Relaxed structures from a DFT study of an O vacancy near the interface of amorphous HfO2 on amorphous In3GaZn2O8

They can include metastable forms and reference structures, such as a clean host or a free molecule. Learned potentials proposed many of the starting structures, and made any amorphous part.

A periodic cell (Ga10Hf40In30O159Zn20), relaxed in r2SCAN:
259
Lattice="11 0 0 0 11 0 0 0 26.6804" pbc="T T T"
O 4.337 5.697 0.312
In 1.734 9.261 0.311
O 5.052 10.961 0.483
Ga 0.835 4.064 0.746
O 3.497 8.238 0.695
O 10.486 5.356 0.857
In 9.613 1.813 0.967
Zn 5.032 1.833 1.076
O 0.431 7.743 1.102
O 6.977 5.275 1.418
Zn 6.909 7.383 1.436
O 8.862 7.321 1.529
O 7.433 9.643 1.458
In 9.635 9.361 1.815
O 0.527 2.611 1.895
O 0.716 10.182 1.93
O 1.932 5.019 1.999
In 4.828 9.499 1.989
In 3.672 6.461 2.105
In 1.774 0.965 2.277
In 8.867 5.257 2.312
Zn 7.243 0.355 2.373
O 3.527 2.151 2.399
Ga 0.75 6.444 2.414
O 9.245 0.376 2.485
O 6.359 2.203 2.531
Zn 5.936 4.078 2.491
O 9.088 3.187 2.733
O 5.388 7.59 2.738
O 3.13 10.393 2.998
O 2.144 7.308 3.296
Zn 3.017 3.774 3.357
O 4.586 4.995 3.476
O 10.521 5.852 3.648
O 5.798 10.646 3.563
Zn 4.341 0.904 3.783
In 1.571 9.197 3.814
O 10.287 9.041 3.899
Zn 7.74 2.413 3.959
In 10.929 3.469 3.975
O 0.68 1.315 4.223
O 7.88 5.62 4.211
In 9.967 0.093 4.548
In 5.758 6.574 4.66
In 9.243 7.353 4.707
O 8.016 0.675 4.942
O 1.832 3.823 4.885
O 7.272 8.066 4.923
O 3.532 1.408 5.409
In 6.656 9.922 5.378
O 7.02 3.089 5.647
O 9.752 3.686 5.665
Ga 8.047 4.657 5.84
O 3.869 6.888 5.758
O 1.884 9.143 5.874
In 1.562 1.486 6.183
In 2.586 5.264 6.228
O 6.281 5.468 6.346
O 4.752 9.724 6.405
O 10.761 0.14 6.524
O 9.87 8.032 6.572
Ga 3.421 8.429 6.634
Ga 4.24 0.461 6.822
Zn 5.452 3.584 6.826
In 7.626 1.461 6.942
Zn 0.312 9.246 6.986
O 7.499 10.389 7.243
O 5.557 1.581 7.415
O 8.76 5.398 7.435
O 0.962 5.61 7.438
O 3.761 4.162 7.498
In 10.511 4.061 7.681
O 2.713 0.478 7.83
Ga 9.091 7.144 7.934
O 0.828 2.391 7.958
O 9.042 2.366 8.117
Zn 6.432 6.055 8.135
In 10.333 0.641 8.546
O 2.97 8.127 8.463
O 6.328 4.08 8.785
O 7.493 7.622 8.767
O 0.523 9.792 8.899
Zn 1.334 6.702 8.985
In 7.024 9.752 9.128
O 10.338 7.071 9.296
Zn 5.375 1.34 9.394
Zn 2.11 2.111 9.382
In 2.628 10.041 9.393
In 4.327 4.475 9.517
O 4.873 10.411 9.629
O 7.234 1.187 9.748
O 5.293 6.427 9.744
In 7.988 3.376 9.773
O 10.013 4.303 9.823
O 9.071 10.061 9.762
O 3.984 2.484 9.94
O 2.648 5.647 10.172
Ga 10.505 8.819 10.277
O 10.434 1.262 10.511
In 3.671 7.444 10.53
O 2.304 0.55 10.757
Ga 9.758 5.96 10.808
O 1.261 7.882 10.753
In 6.951 7.112 10.994
In 8.545 0.605 11.242
O 1.632 3.037 11.218
O 7.957 5.306 11.177
O 6.577 9.147 11.182
O 9.116 7.702 11.372
In 10.594 3.09 11.597
Ga 5.053 10.149 11.569
O 3.449 9.145 11.672
Zn 0.739 0.405 11.817
O 8.491 2.734 11.801
In 3.533 1.977 11.974
In 2.025 4.899 12.062
O 10.827 9.706 12.083
O 3.998 4.099 12.155
O 10.852 5.298 12.204
O 5.382 0.894 12.284
O 5.282 6.826 12.478
In 1.395 8.38 12.779
Zn 8.076 4.295 12.899
O 8.071 10.772 13.05
In 9.13 8.838 13.124
O 10.797 1.496 13.153
Ga 4.986 5.175 13.205
O 2.212 6.496 13.487
O 2.571 1.027 13.615
O 5.165 9.862 13.708
O 6.402 4.167 13.77
Zn 5.801 8.032 13.916
O 1.187 3.939 13.974
O 10.692 7.619 13.964
O 7.672 7.819 14.124
Hf 6.352 0.383 14.171
Zn 3.345 10.393 14.331
O 9.199 4.816 14.409
Hf 0.091 5.713 14.386
Zn 9.717 0.722 14.634
Hf 1.12 2.084 14.668
O 2.231 8.804 14.735
O 4.336 5.333 14.989
O 5.225 1.949 15.082
Hf 3.098 6.972 15.374
O 8.103 0.203 15.455
Zn 8.335 6.693 15.467
O 0.376 10.962 15.5
O 10.303 2.461 15.584
Hf 5.784 3.92 15.705
O 4.876 7.974 15.664
O 1.525 5.851 15.988
O 2.424 2.384 16.225
O 5.824 10.789 16.187
O 7.498 2.799 16.308
Hf 9.258 3.96 16.347
O 10.05 6.017 16.34
O 3.099 10.749 16.314
O 7.029 5.388 16.369
Hf 1.373 9.769 16.663
Hf 4.284 1.259 16.807
O 7.657 7.868 17.044
Hf 5.853 8.897 17.122
Hf 7.579 0.967 17.196
O 4.655 3.427 17.325
O 2.484 7.85 17.326
O 10.741 8.411 17.421
O 0.082 3.99 17.582
Hf 0.679 6.515 17.721
Hf 1.994 3.323 17.909
O 9.274 1.343 18.11
O 8.605 4.43 18.229
O 5.855 1.263 18.298
Hf 7.088 5.938 18.322
O 5.364 7.356 18.393
Hf 8.97 8.647 18.406
O 7.441 10.08 18.408
O 4.614 9.844 18.497
O 1.257 10.701 18.5
O 3.335 1.896 18.677
O 2.16 5.171 18.734
O 0.89 2.172 19.197
O 5.956 4.816 19.343
Hf 10.534 0.53 19.4
Hf 5.214 2.998 19.44
Hf 3.658 8.142 19.35
Hf 10.14 3.712 19.464
O 10.685 5.849 19.494
O 8.381 7.111 19.479
O 1.482 7.706 19.722
O 10 9.567 19.908
Hf 5.941 10.72 20.002
Hf 2.524 0.696 20.13
O 6.84 2.413 20.441
O 3.657 6.583 20.632
O 4.541 1.015 20.708
O 9.844 1.984 20.699
O 8.715 4.492 20.7
Hf 1.567 5.789 20.665
O 2.753 9.7 20.682
O 5.138 9.058 20.886
O 0.683 0.164 21.108
O 4.287 3.675 21.125
O 0.463 4.052 21.094
Hf 9.339 6.289 21.232
Hf 0.755 9.053 21.215
O 7.401 10.625 21.311
O 2.309 1.952 21.733
O 0.146 6.984 21.873
Hf 7.525 3.432 21.964
O 8.062 7.593 22.054
Hf 0.327 2.163 22.163
Hf 4.444 5.487 22.213
O 6.456 5.151 22.368
O 2.308 5.65 22.532
Hf 3.966 9.11 22.585
Hf 4.176 2.15 22.673
Hf 8.234 9.513 22.652
O 2.011 8.554 22.784
O 10.251 9.377 22.754
O 4.189 0.024 23.082
O 8.907 5.355 23.066
O 6.225 2.316 23.198
O 8.966 2.6 23.242
O 4.882 7.33 23.214
O 4.081 4.049 23.608
O 0.602 0.688 23.738
O 0.497 3.265 23.833
Hf 7.268 6.57 23.806
Hf 1.389 6.868 23.862
O 7.296 8.631 24.227
O 8.655 10.911 24.196
O 3.268 1.85 24.56
Hf 9.762 4.188 24.566
Hf 7.558 1.667 24.664
Hf 10.53 10.225 24.704
O 3.837 9.147 24.788
O 6.162 0.165 24.89
O 10.964 5.893 24.886
O 5.782 5.765 24.993
O 2.842 6.28 25.027
Hf 4.138 0.083 25.241
O 0.621 8.485 25.217
Hf 1.209 1.833 25.33
O 8.038 3.5 25.431
O 8.437 6.234 25.45
Hf 3.872 4.265 25.592
Hf 4.521 7.352 25.616
Hf 7.296 9.876 26.082
O 10.839 0.513 26.211
O 10.6 3.066 26.171
O 9.297 9.125 26.173
O 5.306 3.101 26.333
O 2.168 3.496 26.278
Zn 6.758 4.632 26.313
Hf 10.043 7.098 26.345
O 2.371 0.23 26.357
O 6.097 8.241 26.517
O 7.957 0.942 26.587

A periodic cell (Ga10Hf40In30O159Zn20, charge +2), relaxed in r2SCAN:
259
Lattice="11 0 0 0 11 0 0 0 26.6804" pbc="T T T"
O 7.847 0.918 0.003
In 1.669 9.254 0.245
O 4.294 5.657 0.322
O 4.975 0.016 0.564
O 3.418 8.228 0.711
Ga 0.794 4.082 0.771
In 9.557 1.83 0.947
O 10.467 5.383 0.904
Zn 5.009 1.899 1.092
O 0.398 7.752 1.098
O 6.932 5.321 1.483
Zn 6.886 7.429 1.484
O 7.403 9.621 1.48
O 8.841 7.34 1.569
In 9.589 9.395 1.791
O 0.51 2.607 1.914
O 0.669 10.181 1.907
O 1.894 5.013 2.043
In 4.783 9.485 1.974
In 1.797 0.947 2.078
In 3.63 6.46 2.103
Zn 7.173 0.394 2.246
In 8.844 5.263 2.319
O 3.505 2.161 2.405
Ga 0.707 6.452 2.41
O 9.197 0.403 2.485
O 6.348 2.255 2.54
Zn 5.909 4.112 2.543
O 9.079 3.196 2.753
O 5.328 7.596 2.778
O 3.085 10.407 2.975
Zn 2.985 3.771 3.345
O 2.1 7.315 3.298
O 4.545 5.004 3.515
O 5.771 10.679 3.534
O 10.489 5.886 3.665
Zn 4.271 0.878 3.779
In 1.532 9.214 3.751
O 10.262 9.076 3.897
Zn 7.723 2.389 3.959
In 10.942 3.423 3.951
O 0.689 1.277 4.205
O 7.877 5.622 4.231
In 9.951 0.124 4.51
In 5.752 6.574 4.669
In 9.226 7.365 4.675
O 1.822 3.812 4.886
O 7.267 8.085 4.879
O 8.009 0.67 4.954
In 6.638 9.94 5.323
O 3.526 1.4 5.428
O 9.782 3.65 5.644
O 7.052 3.075 5.669
O 3.856 6.875 5.743
Ga 8.078 4.638 5.835
O 1.871 9.172 5.813
In 1.558 1.4 6.161
In 2.624 5.224 6.225
O 6.306 5.469 6.345
O 4.739 9.717 6.342
O 10.731 0.115 6.497
O 9.888 7.985 6.543
Ga 3.4 8.435 6.581
Ga 4.247 0.442 6.828
Zn 5.492 3.567 6.845
Zn 0.305 9.227 6.941
In 7.645 1.428 6.961
O 7.473 10.352 7.21
O 5.576 1.551 7.401
O 8.809 5.353 7.424
O 1.005 5.575 7.429
O 3.811 4.164 7.511
In 10.559 4.021 7.657
O 2.72 0.412 7.831
O 0.866 2.34 7.929
Ga 9.16 7.091 7.927
O 9.089 2.331 8.097
Zn 6.465 6.032 8.134
O 3.003 8.102 8.406
In 10.373 0.619 8.541
O 6.379 4.052 8.785
O 7.564 7.574 8.755
O 0.539 9.771 8.844
Zn 1.422 6.692 8.956
In 7.067 9.695 9.099
O 10.427 7.046 9.277
Zn 5.428 1.282 9.387
Zn 2.16 2.045 9.354
In 2.642 9.965 9.404
In 4.38 4.439 9.547
O 4.923 10.358 9.618
O 7.292 1.173 9.717
O 5.346 6.406 9.737
O 9.108 10.04 9.724
In 8.048 3.351 9.767
O 10.075 4.261 9.796
O 4.03 2.429 9.894
O 2.703 5.646 10.163
Ga 10.555 8.807 10.249
O 10.489 1.221 10.513
In 3.749 7.416 10.567
O 1.397 7.968 10.687
O 2.358 0.49 10.753
Ga 9.829 5.922 10.778
In 7.027 7.07 10.985
O 6.645 9.099 11.143
In 8.586 0.569 11.228
O 1.706 2.994 11.179
O 8.032 5.267 11.156
O 9.194 7.669 11.337
In 10.672 3.051 11.594
Ga 5.151 10.124 11.571
O 3.568 9.108 11.722
Zn 0.798 0.385 11.827
O 8.57 2.695 11.784
In 3.62 1.929 11.938
O 4.11 4.074 12.049
In 2.11 4.846 12.046
O 10.89 9.679 12.047
O 10.932 5.267 12.161
O 5.477 0.863 12.263
O 5.364 6.788 12.454
In 1.486 8.379 12.755
Zn 8.166 4.255 12.891
O 8.12 10.687 13.006
In 9.206 8.802 13.099
O 10.928 1.486 13.187
Ga 5.078 5.121 13.159
O 2.314 6.487 13.412
O 2.719 1.022 13.625
O 6.487 4.121 13.735
O 5.316 9.847 13.743
O 1.308 3.931 13.928
O 10.79 7.601 13.905
Zn 5.888 7.999 13.893
O 7.758 7.761 14.088
Hf 6.499 0.371 14.191
Hf 0.144 5.692 14.33
Zn 3.488 10.37 14.321
O 9.304 4.754 14.382
Zn 9.938 0.744 14.726
Hf 1.292 2.09 14.691
O 2.345 8.773 14.716
O 4.389 5.257 14.925
O 5.349 1.903 15.11
Hf 3.173 6.886 15.316
O 8.251 0.375 15.394
Zn 8.34 6.723 15.522
O 0.617 0.02 15.577
O 4.931 7.916 15.615
O 10.506 2.497 15.672
Hf 5.899 3.923 15.693
O 1.562 5.812 15.916
O 2.56 2.353 16.284
O 7.634 2.858 16.263
O 10.069 6.05 16.308
O 3.427 10.619 16.315
O 6.087 10.762 16.307
Hf 9.357 3.988 16.353
O 7.005 5.484 16.355
Hf 1.594 9.69 16.65
Hf 4.428 1.266 16.836
O 7.644 8.034 17.076
Hf 5.822 8.843 17.105
Hf 7.77 1.042 17.212
O 2.622 7.737 17.304
O 10.973 8.343 17.326
O 4.896 3.403 17.363
O 0.1 4.085 17.65
Hf 0.733 6.384 17.69
Hf 1.932 3.214 17.988
O 8.597 4.528 18.186
O 6.03 1.243 18.342
O 5.275 7.274 18.312
Hf 9.24 8.516 18.32
O 8.536 10.389 18.262
Hf 7.011 5.948 18.36
O 9.219 1.827 18.454
O 1.959 10.303 18.513
O 3.432 1.898 18.692
O 2.185 5.104 18.758
O 5.091 9.735 18.913
O 0.917 2.022 19.188
Hf 3.524 8.156 19.239
Hf 10.002 3.608 19.441
Hf 5.21 3.006 19.474
O 6.04 4.781 19.516
O 10.647 5.932 19.475
O 8.28 7.109 19.457
O 1.504 7.69 19.743
Hf 9.697 0.341 19.884
Hf 2.429 0.622 20.018
O 10.102 9.192 19.984
Hf 6.063 0.032 20.255
O 6.759 2.234 20.571
Hf 1.519 5.762 20.646
O 3.723 6.705 20.593
O 8.662 4.493 20.698
O 4.474 1.06 20.781
O 2.988 9.632 20.825
O 0.543 0.072 20.926
O 8.047 10.82 20.928
O 9.711 2.052 20.966
O 0.448 4.029 21.001
O 4.211 3.713 21.108
Hf 9.284 6.333 21.172
Hf 0.756 9.007 21.259
O 2.255 1.899 21.725
O 5.893 9.726 21.825
O 0.111 6.967 21.902
Hf 7.502 3.436 22.014
O 7.988 7.607 22.068
Hf 0.362 2.215 22.158
Hf 4.419 5.54 22.165
O 6.414 5.135 22.421
O 2.302 5.684 22.488
Hf 7.927 9.539 22.613
Hf 4.064 2.205 22.691
Hf 3.992 9.219 22.712
O 10.053 9.415 22.732
O 1.978 8.578 22.876
O 8.873 5.361 23.051
O 3.974 0.139 23.216
O 6.125 2.324 23.232
O 4.831 7.357 23.243
O 8.758 2.677 23.429
O 4.028 4.113 23.591
O 0.532 0.697 23.711
O 0.384 3.296 23.834
Hf 7.251 6.556 23.812
Hf 1.346 6.867 23.843
O 8.462 10.932 24.199
O 7.25 8.586 24.305
O 3.18 1.975 24.643
Hf 10.375 10.243 24.613
Hf 9.629 4.255 24.651
Hf 7.392 1.745 24.779
O 10.936 5.91 24.925
O 3.79 9.207 24.862
O 6.043 0.169 24.953
O 5.766 5.803 25.027
O 2.798 6.281 25.034
O 0.522 8.514 25.207
Hf 4.046 0.177 25.317
Hf 1.087 1.882 25.311
O 8.436 6.158 25.465
Hf 3.801 4.233 25.568
Hf 4.47 7.344 25.616
O 8.006 3.496 25.669
Hf 7.225 9.863 26.083
O 10.73 0.545 26.163
O 10.556 3.105 26.207
O 9.232 9.137 26.186
O 5.292 3.06 26.264
O 2.098 3.516 26.305
Hf 10.017 7.13 26.344
Zn 6.668 4.685 26.376
O 2.288 0.32 26.496
O 5.991 8.277 26.603

A periodic cell (Ga10Hf40In30O159Zn20, charge +2), relaxed in HSE06:
259
Lattice="11 0 0 0 11 0 0 0 26.6804" pbc="T T T"
In 1.658 9.258 0.248
O 4.282 5.717 0.318
O 4.956 0.043 0.583
O 3.419 8.271 0.708
Ga 0.779 4.083 0.776
O 10.461 5.391 0.905
In 9.574 1.821 0.952
Zn 5.003 1.917 1.122
O 0.398 7.762 1.09
O 6.965 5.337 1.472
Zn 6.884 7.441 1.474
O 7.415 9.647 1.468
O 8.844 7.364 1.559
In 9.586 9.408 1.791
O 0.53 2.593 1.913
O 0.664 10.189 1.909
In 1.816 0.942 2.035
O 1.892 5.042 2.011
In 4.77 9.51 1.978
In 3.631 6.497 2.099
Zn 7.164 0.401 2.26
In 8.858 5.279 2.331
O 3.497 2.159 2.434
Ga 0.707 6.465 2.401
O 9.195 0.414 2.488
O 6.377 2.279 2.538
Zn 5.927 4.138 2.524
O 9.116 3.216 2.767
O 5.324 7.627 2.775
O 3.064 10.41 2.976
Zn 2.985 3.81 3.307
O 2.099 7.342 3.272
O 4.559 5.037 3.482
O 5.751 10.691 3.547
O 10.473 5.951 3.652
In 1.519 9.22 3.748
Zn 4.225 0.869 3.812
O 10.252 9.098 3.898
Zn 7.742 2.401 3.96
In 10.958 3.396 3.974
O 7.883 5.635 4.233
O 0.656 1.292 4.258
In 9.937 0.126 4.514
In 5.742 6.584 4.667
In 9.212 7.387 4.667
O 1.82 3.906 4.826
O 7.253 8.095 4.873
O 8.004 0.662 4.957
In 6.621 9.94 5.323
O 3.477 1.364 5.467
O 9.795 3.674 5.647
O 7.071 3.079 5.676
O 3.839 6.877 5.746
Ga 8.085 4.647 5.831
O 1.858 9.176 5.808
In 1.527 1.285 6.205
In 2.611 5.223 6.228
O 6.309 5.479 6.328
O 4.727 9.716 6.338
O 10.696 0.074 6.514
O 9.881 7.944 6.541
Ga 3.388 8.437 6.582
Zn 5.505 3.576 6.846
Ga 4.243 0.43 6.857
Zn 0.288 9.198 6.948
In 7.634 1.425 6.953
O 7.433 10.361 7.213
O 5.571 1.554 7.392
O 8.8 5.328 7.437
O 3.826 4.195 7.501
O 1.01 5.531 7.456
In 10.556 3.99 7.657
O 2.719 0.369 7.86
O 0.855 2.3 7.927
Ga 9.161 7.058 7.93
O 9.085 2.299 8.086
Zn 6.47 6.013 8.129
O 2.998 8.104 8.411
In 10.346 0.593 8.556
O 7.566 7.561 8.746
O 6.38 4.046 8.796
O 0.522 9.754 8.855
Zn 1.414 6.662 8.977
In 7.066 9.666 9.091
O 10.417 7.028 9.285
Zn 5.435 1.285 9.386
Zn 2.149 2.022 9.367
In 2.625 9.94 9.433
In 4.375 4.428 9.531
O 4.954 10.361 9.602
O 7.296 1.218 9.744
O 5.341 6.386 9.734
O 9.088 10.04 9.727
In 8.052 3.339 9.762
O 10.061 4.241 9.789
O 4.025 2.431 9.896
O 2.715 5.631 10.183
Ga 10.542 8.793 10.255
O 10.476 1.203 10.518
In 3.753 7.395 10.549
O 1.387 7.954 10.693
O 2.356 0.475 10.762
Ga 9.822 5.904 10.781
In 7.017 7.046 10.972
O 6.636 9.065 11.121
In 8.573 0.575 11.23
O 1.697 2.983 11.18
O 8.034 5.264 11.157
O 9.187 7.658 11.332
Ga 5.159 10.11 11.546
In 10.672 3.035 11.584
O 3.578 9.092 11.66
Zn 0.786 0.373 11.833
O 8.587 2.697 11.783
In 3.621 1.916 11.932
O 10.89 9.658 12.05
O 4.095 4.05 12.076
In 2.112 4.822 12.053
O 10.934 5.244 12.152
O 5.466 0.842 12.254
O 5.385 6.76 12.459
In 1.464 8.339 12.754
Zn 8.16 4.24 12.896
O 8.111 10.668 12.986
In 9.2 8.787 13.084
O 10.938 1.488 13.194
Ga 5.071 5.103 13.167
O 2.315 6.471 13.407
O 2.732 1.026 13.62
O 6.481 4.107 13.741
O 5.309 9.836 13.731
O 1.314 3.927 13.929
O 10.778 7.577 13.887
Zn 5.897 7.99 13.887
O 7.769 7.803 14.127
Hf 6.498 0.354 14.18
Hf 0.146 5.675 14.324
Zn 3.485 10.361 14.317
O 9.305 4.747 14.388
Hf 1.306 2.083 14.686
O 2.337 8.762 14.698
Zn 9.954 0.755 14.752
O 4.397 5.255 14.932
O 5.37 1.888 15.12
Hf 3.174 6.883 15.312
O 8.243 0.405 15.371
Zn 8.343 6.719 15.528
O 0.631 0.02 15.583
O 4.929 7.91 15.613
O 10.529 2.505 15.679
Hf 5.909 3.915 15.699
O 1.563 5.813 15.91
O 2.567 2.344 16.286
O 7.641 2.862 16.277
O 10.08 6.04 16.301
O 3.435 10.611 16.309
O 6.1 10.748 16.31
Hf 9.365 3.985 16.36
O 7.008 5.479 16.363
Hf 1.608 9.686 16.654
Hf 4.432 1.263 16.838
O 7.641 8.023 17.105
Hf 5.818 8.832 17.107
Hf 7.769 1.037 17.204
O 2.625 7.736 17.299
O 10.977 8.332 17.329
O 4.904 3.379 17.357
O 0.101 4.086 17.658
Hf 0.734 6.371 17.684
Hf 1.927 3.205 17.984
O 8.612 4.54 18.187
O 8.578 10.395 18.233
O 6.035 1.233 18.347
O 5.275 7.271 18.317
Hf 9.25 8.516 18.323
Hf 7.023 5.949 18.363
O 9.214 1.832 18.452
O 1.974 10.3 18.511
O 3.434 1.904 18.693
O 2.18 5.096 18.752
O 5.098 9.726 18.914
O 0.923 2.011 19.18
Hf 3.526 8.147 19.244
Hf 10.003 3.607 19.445
Hf 5.211 2.999 19.478
O 6.05 4.766 19.496
O 10.657 5.933 19.481
O 8.293 7.109 19.465
O 1.511 7.689 19.744
Hf 9.707 0.343 19.869
Hf 2.432 0.624 20.018
O 10.111 9.201 19.979
Hf 6.06 0.033 20.258
O 6.752 2.231 20.583
Hf 1.523 5.764 20.642
O 3.712 6.686 20.591
O 8.666 4.489 20.702
O 4.47 1.061 20.778
O 2.995 9.627 20.825
O 0.554 0.069 20.917
O 8.049 10.809 20.902
O 9.732 2.044 20.952
O 0.452 4.026 20.996
O 4.235 3.716 21.125
Hf 9.291 6.329 21.171
Hf 0.761 9.008 21.255
O 2.259 1.902 21.725
O 5.902 9.734 21.828
O 0.117 6.971 21.898
Hf 7.483 3.455 22.016
O 8.001 7.607 22.07
Hf 0.366 2.218 22.154
Hf 4.408 5.546 22.186
O 6.407 5.157 22.423
O 2.294 5.684 22.49
Hf 7.939 9.538 22.598
Hf 4.066 2.21 22.699
Hf 3.997 9.234 22.715
O 10.063 9.419 22.729
O 1.981 8.585 22.872
O 8.865 5.363 23.046
O 3.995 0.153 23.225
O 6.13 2.334 23.242
O 4.823 7.375 23.232
O 8.762 2.686 23.404
O 4.026 4.114 23.607
O 0.532 0.707 23.707
O 0.374 3.296 23.836
Hf 7.255 6.568 23.811
Hf 1.345 6.879 23.837
O 8.47 10.929 24.183
O 7.263 8.597 24.296
Hf 9.625 4.266 24.644
Hf 10.385 10.248 24.607
O 3.172 1.971 24.65
Hf 7.422 1.739 24.756
O 10.936 5.923 24.921
O 3.795 9.226 24.855
O 6.051 0.191 24.977
O 5.765 5.836 25.028
O 2.805 6.302 25.023
O 0.531 8.528 25.206
Hf 4.05 0.187 25.327
Hf 1.083 1.898 25.304
O 8.446 6.164 25.453
O 7.984 3.509 25.622
Hf 3.776 4.279 25.58
Hf 4.473 7.373 25.619
Hf 7.246 9.876 26.075
O 10.74 0.554 26.152
O 10.538 3.111 26.215
O 9.247 9.149 26.18
O 5.239 3.136 26.339
O 2.077 3.535 26.294
Hf 10.016 7.137 26.348
Zn 6.663 4.693 26.367
O 2.286 0.319 26.507
O 5.998 8.306 26.594
O 7.881 0.934 26.66
